Relaxed point defects in Fe2CoSn (F-43m)

Each is one defect in a periodic cell, named by the atoms that it adds and removes. Nearby atoms may have rearranged, and its site needn't be the most stable one. Unless it was free, the lattice is the bulk crystal's, which may come from another functional.

One interstitial B atom (BCo16Fe32Sn16, net moment 101.3 μB), relaxed in r2SCAN with the lattice free:
65
Lattice="-6.1161 5.9402 5.9403 -6.116 -5.9362 5.9362 6.1161 -5.9362 5.9362" pbc="T T T"
Sn -1.568 1.473 1.546
Fe -3.059 -0.042 3.017
Co 0.006 -0.018 2.983
Sn -1.501 -1.55 4.44
Fe -1.532 1.478 4.453
Fe -3.106 -3.068 5.843
Co -3.049 -0.043 5.884
Fe -0.004 -0.03 5.935
Co -6.111 2.948 5.95
Co 0.112 -2.955 5.956
Fe -6.12 -0.003 5.961
Fe -4.641 -4.455 7.426
Sn -1.501 -4.471 7.361
Sn -4.54 -1.522 7.389
Fe -1.539 -1.532 7.379
Fe -4.543 1.478 7.39
Sn -1.568 1.483 7.36
Fe 1.573 -4.458 7.453
Fe -7.655 -1.448 7.463
Sn -7.617 1.491 7.482
Fe -7.657 4.403 7.468
Co -0.132 -0.093 8.818
Fe -3.059 -5.894 8.869
Co 0.006 -5.928 8.893
Fe -6.12 -2.95 8.908
Co -3.049 -3.027 8.868
Fe -0.004 -2.977 8.881
Co -6.004 -0.025 8.886
Fe -3.029 -0.042 8.869
Fe -5.977 2.98 8.891
Co -9.166 -2.937 8.959
Fe -9.223 0.088 8.999
Co -9.264 2.872 9
Fe -4.543 -7.395 10.389
Sn -1.568 -7.365 10.385
Fe 1.475 -7.421 10.392
Sn -4.594 -4.458 10.389
Fe -1.532 -4.458 10.389
Sn 1.522 -4.458 10.389
Sn -1.568 -1.551 10.394
Fe -4.543 -1.522 10.389
Fe 1.475 -1.495 10.386
Sn -7.617 -1.43 10.403
B -8.983 1.48 10.391
Fe -7.11 1.48 10.391
Sn -4.439 1.48 10.391
Fe -1.631 1.48 10.391
Fe -9.175 -2.938 11.825
Co -9.264 0.088 11.783
Fe -3.029 -8.874 11.91
Co -3.049 -5.889 11.91
Co -6.11 -2.962 11.859
Fe -3.059 -3.022 11.909
Co -3.029 -0.053 11.924
Fe -5.977 -0.02 11.891
Co -0.132 -8.823 11.961
Fe -0.129 -0.079 11.95
Sn -10.671 -1.449 13.321
Fe -7.657 -1.443 13.314
Sn -4.54 -7.394 13.389
Fe -4.641 -4.461 13.353
Sn -4.555 -1.527 13.398
Co -9.145 -2.923 14.795
Fe -6.245 -2.897 14.769
Sn -5.054 -4.456 16.328
